Relaxed structures: amorphous Nb67Ti25W8 oxide

A learned potential made each cell by melting and quenching, and DFT then relaxed it at 0 K.

A cell of the glass, with its volume free (Nb20O70Ti7W2), relaxed in r2SCAN+rVV10:
99
Lattice="10.9497 0 0 0 10.9497 0 0 0 10.9497" pbc="T T T"
Nb 10.726 0.116 0.06
O 2.908 1.31 0.073
Ti 8.032 5.401 0.099
O 7.624 3.432 0.157
O 8.807 0.843 0.588
Nb 7.264 1.797 0.802
O 6.576 5.969 0.866
O 10.092 9.454 1.123
O 1.391 3.453 1.156
O 3.598 5.497 1.513
Ti 5.988 8.765 1.534
O 4.292 9.603 1.633
O 0.55 0.747 1.849
Nb 2.43 2.054 1.82
O 8.79 5.332 1.86
O 7.708 7.866 2.101
O 4.057 2.695 2.268
O 6.985 10.181 2.302
Nb 9.005 9.208 2.545
O 6.784 1.983 2.631
O 5.294 7.238 2.676
O 2.581 7.761 2.784
O 9.805 2.904 2.887
Nb 7.229 6.05 2.91
O 0.296 6.134 2.857
O 6.195 4.537 2.997
O 2.836 0.562 3.192
Nb 3.264 9.674 3.21
O 9.127 0.076 3.299
Ti 10.512 1.296 3.301
Nb 3.771 6.227 3.326
Nb 10.05 4.768 3.364
O 1.435 2.587 3.576
O 10.037 8.296 3.709
Nb 5.305 3.037 3.941
Ti 7.132 0.37 3.998
Ti 0.96 7.512 3.966
O 1.472 9.403 4.093
O 4.022 4.555 4.154
O 8.553 5.376 4.261
O 5.442 0.986 4.434
O 4.531 9.493 4.478
O 6.958 7.174 4.576
O 2.218 6.257 4.69
O 0.39 0.65 4.852
O 0.023 4.491 4.985
O 8.065 1.441 5.143
W 2.08 1.744 5.108
O 7.073 9.817 5.126
O 4.4 7.1 5.179
O 3.773 2.377 5.302
O 6.458 3.338 5.333
Nb 5.936 8.311 5.569
O 0.653 7.952 5.843
O 2.597 0.093 5.878
Nb 0.769 9.807 6.008
Ti 4.656 0.423 6.358
O 1.282 2.63 6.37
O 9.912 10.175 6.488
O 9.199 3.333 6.596
Nb 3.158 6.288 6.572
W 7.623 2.474 6.704
O 6.114 1.168 6.901
Nb 0.035 4.298 6.886
O 4.888 9.675 7.03
O 1.687 5.265 7.075
O 4.548 5.258 7.224
O 6.212 7.581 7.307
O 9.962 5.657 7.593
O 1.431 9.747 7.749
O 6.748 3.599 7.847
O 3.05 7.658 7.811
O 8.39 1.211 7.899
O 8.777 8.266 7.939
Nb 8.721 10.293 7.982
O 3.908 1.19 8.153
O 0.375 3.341 8.505
Ti 5.889 5.145 8.565
O 6.924 9.884 8.612
Nb 5.501 8.65 8.819
Nb 9.402 6.908 8.95
O 7.646 5.693 9.132
O 0.336 7.561 9.187
Nb 1.846 8.581 9.294
O 5.061 6.798 9.429
O 9.781 10.356 9.441
O 3.939 9.723 9.506
Nb 4.174 0.63 9.834
O 4.943 4.397 9.897
O 2.207 4.864 9.985
Nb 0.592 3.772 10.299
O 0.138 1.816 10.449
O 10.12 4.829 10.466
O 2.808 7.465 10.517
O 1.295 10.016 10.462
O 5.829 1.101 10.62
Nb 3.707 5.757 10.625
O 8.941 7.101 10.714
O 6.114 8.753 10.722

A cell of the glass, with its volume free (Nb20O72Ti8W2), relaxed in r2SCAN+rVV10:
102
Lattice="11.3506 0 0 0 11.3506 0 0 0 11.3506" pbc="T T T"
O 9.828 9.977 0.108
O 9.6 3.312 0.434
Nb 2.26 4.288 0.362
O 3.013 5.951 0.394
Nb 10.982 8.353 0.505
Nb 0.029 0.263 0.58
O 1.695 1.274 0.643
O 3.717 8.578 0.591
O 5.943 7.145 0.77
W 8.015 3.704 0.917
O 4.167 0.824 1.035
O 0.774 9.968 1.021
Nb 7.772 7.062 1.11
O 7.547 9.274 1.244
O 3.39 3.317 1.546
O 9.701 7.557 1.535
O 0.896 4.338 1.599
O 1.045 7.535 1.672
Nb 2.847 7.452 1.815
O 10.245 0.939 1.852
O 7.75 5.259 2.174
Nb 3 1.641 2.434
O 7.81 2.657 2.394
O 7.926 0.106 2.996
O 1.295 2.091 3.039
O 3.557 6.078 2.956
O 7.553 7.536 3.044
Nb 7.793 9.627 3.083
O 2.92 11.072 3.063
Ti 0.486 3.734 3.386
Nb 9.128 1.638 3.483
O 10.134 3.277 3.494
O 2.975 8.366 3.568
O 9.541 9.413 3.754
O 5.84 4.213 3.946
Nb 6.953 5.861 3.958
O 3.741 2.319 4.079
O 0.621 5.447 4.162
O 6.362 9.522 4.326
O 10.445 0.527 4.529
O 5.497 7.07 4.618
Nb 2.496 10.141 4.574
Ti 3.638 6.767 4.655
O 0.684 9.736 4.777
O 8.233 1.801 5.113
O 8.119 5.665 5.174
O 1.145 3.299 5.329
Nb 4.807 3.429 5.254
O 3.287 4.959 5.256
W 10.261 10.218 5.331
O 2.449 0.387 5.588
Ti 1.4 5.227 5.728
O 3.781 9.32 5.788
O 5.753 1.899 5.853
O 2.071 7.077 5.887
O 8.512 10.739 5.882
Nb 5.686 8.868 5.991
O 9.973 8.554 6.223
Ti 2.001 1.985 6.292
Nb 7.181 0.737 6.415
O 5.565 4.661 6.571
O 4.397 7.241 6.752
O 6.017 10.562 6.761
O 3.458 2.865 7.011
O 6.742 7.802 7.071
O 10.817 10.72 7.14
O 0.44 5.129 7.318
Nb 2.659 8.083 7.586
O 1.918 9.768 7.562
O 1.111 1.436 7.736
Nb 5.696 6.114 7.761
O 7.549 5.465 7.963
O 7.549 1.289 8.099
Nb 9.954 9.045 8.098
O 1.413 7.175 8.515
O 9.815 7.174 8.501
O 4.083 5.326 8.649
Ti 4.12 3.535 8.699
Nb 0.908 11.132 8.705
O 5.807 3.186 8.877
O 8.482 9.774 8.876
Nb 0.131 5.693 9.097
O 3.911 8.265 9.068
O 11.33 9.422 9.313
Nb 8.368 6.191 9.434
O 9.79 4.912 9.5
O 6.161 6.725 9.571
Ti 6.588 1.613 9.733
O 4.991 0.847 9.772
O 2.414 11.197 9.788
O 1.203 4.531 10.041
O 11.151 0.594 10.06
O 3.243 2.919 10.276
O 6.117 9.499 10.409
O 11.312 7.025 10.637
Nb 5.056 8.099 10.584
O 7.662 0.358 10.684
O 8.324 7.796 10.655
Ti 3.437 1.062 10.791
Ti 8.051 9.998 10.763
O 6.863 2.864 11.172
O 7.931 5.415 11.21

A cell of the glass, with its volume free (Nb20O73Ti7W3), relaxed in r2SCAN+rVV10:
103
Lattice="11.3252 0 0 0 11.3252 0 0 0 11.3252" pbc="T T T"
O 9.175 3.077 0.132
O 7.101 7.752 0.399
O 0.521 10.177 0.36
O 3.007 2.846 0.502
O 2.775 6.481 0.71
O 2.81 0.141 0.906
O 5.836 5.698 1.049
Nb 2.403 4.509 1.23
O 9.56 5.489 1.341
O 8.424 10.569 1.291
Nb 10.963 6.728 1.397
O 0.631 4.591 1.481
O 9.896 8.174 1.848
W 1.422 10.733 1.753
Nb 9.385 3.654 1.971
Nb 6.388 7.295 2.04
O 4.679 7.969 2.108
O 0.922 1.099 2.437
O 7.596 3.536 2.371
O 1.039 7.049 2.618
Ti 2.91 7.315 2.615
O 2.355 9.368 2.589
O 9.984 2.061 2.769
O 3.344 5.495 2.814
Nb 8.967 9.562 2.878
O 11.065 10.35 2.931
O 2.579 3.321 3.005
O 7.332 8.738 3.07
O 7.472 6.05 3.179
O 5.331 3.336 3.475
O 3.131 0.281 3.647
Ti 10.584 0.612 3.745
W 6.758 4.487 3.841
O 9.774 4.508 3.772
O 8.867 11.193 3.799
Ti 2.135 1.749 3.863
O 3.366 7.94 4.316
Nb 3.824 4.249 4.41
Nb 3.41 9.807 4.439
O 5.403 5.552 4.483
O 9.631 8.661 4.656
O 0.622 1.372 4.905
O 5.178 10.237 5.02
O 2.884 2.712 5.332
O 7.617 3.876 5.297
O 3.019 5.59 5.478
Nb 10.043 4.45 5.61
O 0.455 5.127 5.574
O 2.302 10.063 5.815
O 10.435 11.011 5.816
O 4.898 3.615 6.154
W 9.319 9.423 6.235
O 6.782 1.608 6.317
O 7.872 10.539 6.263
O 10.184 2.702 6.351
O 1.351 7.756 6.379
Nb 6.007 11.244 6.422
O 9.136 5.633 6.636
Nb 1.725 5.932 6.81
O 4.272 0.867 6.855
Nb 11.317 1.171 6.863
O 8.117 8.09 6.857
Nb 3.662 2.59 7.277
Nb 6.724 3.334 7.282
O 1.443 2.258 7.412
O 6.66 5.26 7.35
O 10.495 8.905 7.524
Nb 1.804 9.142 7.636
O 2.78 4.459 7.698
O 0.968 10.974 7.811
Nb 7.834 6.586 7.995
O 5.948 10.331 8.003
O 0.422 5.132 8.104
O 3.528 9.385 8.118
O 10.203 0.86 8.405
O 5.389 2.785 8.39
O 8.27 3.054 8.403
O 2.233 7.078 8.555
O 9.483 6.838 8.949
Nb 1.341 3.799 9.028
O 6.507 7.591 9.005
O 3.044 2.502 9.231
O 0.874 9.189 9.392
Ti 10.589 8.093 9.501
O 11.084 3.014 9.63
Nb 4.962 9.727 9.565
Ti 0.112 11.029 9.685
Nb 9.293 2.207 9.808
O 7.544 5.372 9.843
O 4.563 5.663 9.847
O 9.561 9.5 9.989
O 7.718 1.032 10.09
O 4.226 11.321 10.085
O 1.374 0.819 10.195
Ti 3.106 6.638 10.157
O 2.015 4.84 10.448
O 4.155 8.218 10.417
O 6.597 9.951 10.529
Nb 6.232 6.332 10.561
Ti 3.044 1.366 10.702
O 10.058 0.555 10.764
Nb 8.298 10.726 10.809
O 0.016 7.181 10.965

A cell of the glass, with its volume free (Nb20O72Ti8W2), relaxed in r2SCAN+rVV10:
102
Lattice="11.1233 0 0 0 11.1233 0 0 0 11.1233" pbc="T T T"
O 2.043 8.071 0.126
O 0.895 3.617 0.199
O 10.324 9.138 0.165
O 7.5 9.195 0.213
O 7.666 6.515 0.258
O 9.116 0.523 0.439
O 3.132 4.376 0.657
Nb 2.849 6.249 0.731
O 3.138 1.45 1.199
Nb 8.922 9.658 1.349
O 4.495 10.24 1.52
O 1.521 10.459 1.502
W 5.856 0.427 1.566
O 0.512 1.802 1.627
Nb 2.222 2.969 1.632
O 6.195 2.224 1.753
O 6.012 7.641 1.789
O 1.254 6.343 1.869
O 7.288 10.775 2.228
O 8.81 8.144 2.339
O 6.152 4.64 2.355
O 3.817 6.322 2.388
Ti 3.085 10.985 2.482
O 3.728 3.346 2.941
O 9.988 10.535 2.89
Nb 5.618 6.281 3.005
Nb 0.078 0.863 3.107
O 1.25 3.929 3.115
O 4.771 0.891 3.217
O 10.006 5.85 3.269
Nb 5.417 3.039 3.405
Nb 0.729 5.64 3.528
O 2.034 1.08 3.645
O 2.918 9.548 3.754
O 10.084 2.095 3.94
Ti 9.066 7.262 3.969
O 7.15 6.971 4.156
O 10.695 8.244 4.308
O 6.94 1.804 4.44
O 2.025 6.754 4.521
O 4.823 7.47 4.521
O 5.535 4.769 4.653
O 5.944 10.201 4.668
O 8.581 4.071 4.947
O 8.301 9.017 4.863
Nb 3.039 8.232 5.031
O 0.406 11.009 4.981
Nb 8.61 2.041 5.202
Nb 10.045 9.751 5.22
O 4.801 2.488 5.321
Nb 6.383 8.509 5.281
O 0.134 4.882 5.432
Ti 5.413 0.655 5.503
O 9.018 0.289 5.629
Ti 1.864 0.899 5.74
O 9.208 6.675 5.867
O 3.665 0.204 6.067
O 1.241 2.476 6.118
O 3.027 4.348 6.166
Nb 4.812 4.317 6.328
Nb 9.405 4.961 6.346
O 4.556 8.809 6.496
O 2.063 8.923 6.459
Ti 1.261 4.279 6.81
O 6.361 0.367 7.032
O 8.679 2.65 7.024
O 6.858 8.111 7.025
O 10.175 9.225 7.008
O 4.939 6.04 7.15
O 1.591 0.115 7.417
O 1.665 6.134 7.398
O 5.755 3.348 7.718
O 10.709 4.52 7.812
O 8.066 5.037 7.833
Nb 3.018 10.108 7.812
Ti 5.295 7.626 7.988
Ti 7.418 3.228 8.353
O 4.475 0.002 8.589
O 1.66 3.538 8.624
O 3.464 8.137 8.6
Ti 1.882 7.104 8.805
Nb 9.859 9.048 8.832
O 8.969 7.496 9.022
O 8.394 10.354 8.993
Nb 6.294 10.972 8.957
O 0.548 8.374 9.121
O 7.559 1.493 9.173
O 6.362 6.662 9.319
O 5.906 9.112 9.377
O 10.821 10.827 9.542
O 10.27 2.584 9.642
W 0.331 4.093 9.723
O 2.351 10.296 9.686
Nb 9.389 0.906 9.844
Nb 8.228 5.723 9.794
O 7.538 3.995 10.034
O 1.644 5.767 10.06
O 10.052 5.297 10.167
O 5.998 0.387 10.858
Nb 1.174 9.622 10.932
O 4.397 7.023 11.026
Nb 6.223 7.758 10.983

A cell of the glass, with its volume free (Nb20O73Ti7W3), relaxed in r2SCAN+rVV10:
103
Lattice="11.3372 0 0 0 11.3372 0 0 0 11.3372" pbc="T T T"
O 4.58 5.906 0.221
O 1.261 3.761 0.317
Nb 9.462 6.742 0.299
O 7.681 1.887 0.381
O 2.616 10.25 0.648
O 8.797 8.382 0.734
O 6.417 3.903 0.826
Nb 6.3 6.065 0.82
O 10.853 10.41 0.913
Nb 4.109 0.118 0.952
O 5.073 1.922 1.129
Nb 8.533 3.329 1.134
O 11.084 6.763 1.108
Nb 7.242 9.617 1.163
O 8.34 5.515 1.273
O 2.259 6.145 1.355
O 6.427 7.769 1.508
O 5.495 10.374 1.615
Ti 0.367 2.94 1.739
O 0.796 1.02 1.807
O 3.517 3.889 1.765
O 8.388 10.927 1.809
O 9.896 2.041 1.867
Nb 10.269 0.036 2.454
Nb 5.078 3.421 2.502
O 11.163 4.639 2.516
W 0.953 6.114 2.545
O 3.317 0.768 2.612
O 5.967 5.192 2.801
O 8.207 3.602 3.017
O 0.918 10.357 3.087
O 1.55 2.848 3.181
O 0.75 7.74 3.316
O 5.909 1.911 3.382
O 3.368 8.596 3.425
Nb 1.756 0.827 3.667
O 9.706 10.201 3.804
Ti 7.51 4.916 4.021
O 1.866 5.375 3.988
O 11.078 1.113 4.078
O 7.644 6.897 4.084
W 1.932 9.156 4.151
O 3.974 3.512 4.293
O 8.049 0.747 4.86
O 2.497 10.751 4.89
Nb 2.288 3.75 4.985
Nb 6.566 1.872 5.113
O 6.684 3.836 5.178
O 9.044 5.289 5.23
O 10.232 7.838 5.231
O 1.834 1.819 5.44
O 0.116 3.552 5.536
Ti 9.012 10.652 5.456
W 8.508 7.368 5.607
O 5.033 0.957 5.72
O 7.967 9.115 5.713
O 1.615 8.329 5.784
Ti 11.21 1.726 5.99
O 10.687 11.12 6.138
O 0.384 5.726 6.393
O 9.501 2.704 6.635
Nb 10.124 4.591 6.643
O 2.598 4.388 6.742
O 7.265 6.779 6.92
Nb 0.236 7.631 6.915
O 6.855 1.94 7.087
O 9.646 6.755 7.276
O 8.698 11.052 7.422
Ti 5.093 0.749 7.543
O 0.189 1.315 7.779
O 10.872 9.142 7.801
O 6.017 10.576 7.928
O 8.493 4.648 7.953
O 3.307 0.528 8.082
Ti 1.52 5.089 8.095
Nb 10.659 10.973 8.241
Nb 8.059 2.801 8.324
O 1.307 6.983 8.263
O 11.153 4.405 8.459
O 4.919 2.265 8.688
Nb 8.094 6.762 8.709
O 7.928 8.569 8.775
Nb 7.622 10.605 8.997
O 1.763 3.026 9.061
O 9.581 2.308 9.241
O 7.201 1.114 9.431
Nb 3.149 1.85 9.421
O 0.833 10.645 9.573
O 6.955 3.614 9.653
O 2.473 5.401 9.697
O 9.469 10.83 9.698
O 9.733 6.644 9.793
Ti 11.121 3.037 9.979
O 7.173 6.393 10.414
O 4.907 0.561 10.542
O 4.113 3.353 10.594
Nb 5.989 2.274 10.692
O 0.092 1.531 10.818
O 6.976 10.002 10.762
O 2.573 1.175 11.113
O 9.994 3.896 11.325
Nb 2.992 4.731 11.316
Nb 1.027 11.151 11.325

A cell of the glass, with its volume free (Nb20O72Ti8W2), relaxed in r2SCAN+rVV10:
102
Lattice="11.2466 0 0 0 11.2466 0 0 0 11.2466" pbc="T T T"
O 9.34 1.756 0.135
O 0.832 1.86 0.239
Nb 7.704 2.654 0.169
O 3.398 1.542 0.352
Nb 0.053 5.967 0.434
Nb 4.599 5.104 0.538
O 1.015 7.695 0.483
O 5.562 3.314 0.81
O 3.589 6.639 0.881
W 4.834 9.598 1.026
Nb 10.643 0.741 1.29
O 10.419 4.541 1.287
O 7.857 6.371 1.337
O 3.027 4.016 1.37
O 6.966 1.307 1.522
Nb 2.091 2.415 1.603
O 5.818 8.231 1.557
Ti 2.217 7.47 1.796
Nb 5.128 1.83 1.981
O 4.99 11.044 2.054
O 8.016 3.563 2.234
O 1.3 5.847 2.155
O 10.149 6.945 2.208
O 10.271 10.267 2.275
O 5.416 5.407 2.435
O 0.97 0.868 2.481
O 3.398 8.955 2.499
Nb 9.032 5.129 2.574
O 9.58 1.495 2.666
Ti 7.089 7.401 2.826
O 3.397 1.67 2.875
Nb 10.384 8.623 3.074
O 8.174 8.776 3.14
O 1.048 8.382 3.21
O 1.338 3.173 3.351
Nb 7.899 1.869 3.498
O 5.88 2.381 3.591
Ti 1.852 4.947 3.774
O 7.92 6.11 3.809
O 3.098 6.656 3.832
O 7.607 0.074 3.897
O 10.013 4.649 4.091
Nb 4.837 5.8 4.109
O 5.732 7.427 4.211
Ti 1.551 1.344 4.324
O 3.525 4.247 4.362
Nb 2.651 9.022 4.364
O 2.148 10.733 4.485
O 9.956 8.9 4.847
Ti 8.293 9.934 4.848
O 8.639 2.343 5.095
O 0.958 5.274 5.234
O 0.079 1.32 5.274
O 2.814 1.967 5.527
O 5.66 4.668 5.537
O 6.803 9.381 5.634
O 1.477 8.199 5.743
O 4.048 9.01 5.659
Nb 4.205 3.13 5.952
Nb 10.352 4.967 5.978
O 9.082 11.101 6.099
O 8.407 5.065 6.324
Nb 9.826 1.484 6.57
O 5.476 1.956 6.601
Nb 5.542 8.597 6.809
O 10.663 3.429 6.865
O 10.637 6.54 6.987
O 5.495 6.764 6.999
Nb 6.806 5.275 7.204
O 3.436 4.031 7.346
Nb 0.94 7.67 7.41
O 8.371 2.08 7.691
O 7.264 8.593 7.927
O 1.822 6.094 8.016
O 10.774 0.742 8.114
Ti 6.67 1.858 8.119
O 6.256 3.854 8.119
O 6.578 0.017 8.192
O 2.345 8.7 8.274
O 11.025 8.901 8.406
O 4.915 9.266 8.489
O 7.646 6.096 8.782
O 1.866 2.696 9.047
Nb 2.342 4.511 8.959
O 3.763 0.43 9.139
Nb 7.073 9.813 9.264
Ti 3.25 9.87 9.281
Nb 10.742 10.527 9.278
O 8.828 10.417 9.455
O 1.522 10.855 9.64
Ti 2.406 1.233 10.007
O 6.76 1.969 9.986
O 3.792 4.674 10.033
O 1.064 5.066 10.402
O 7.548 8.133 10.511
W 7.875 6.376 10.588
O 9.759 6.49 10.647
O 8.082 4.378 10.834
O 5.994 5.921 10.906
O 5.916 10.172 10.933
O 3.432 9.335 11.077
O 10.761 10.668 11.149
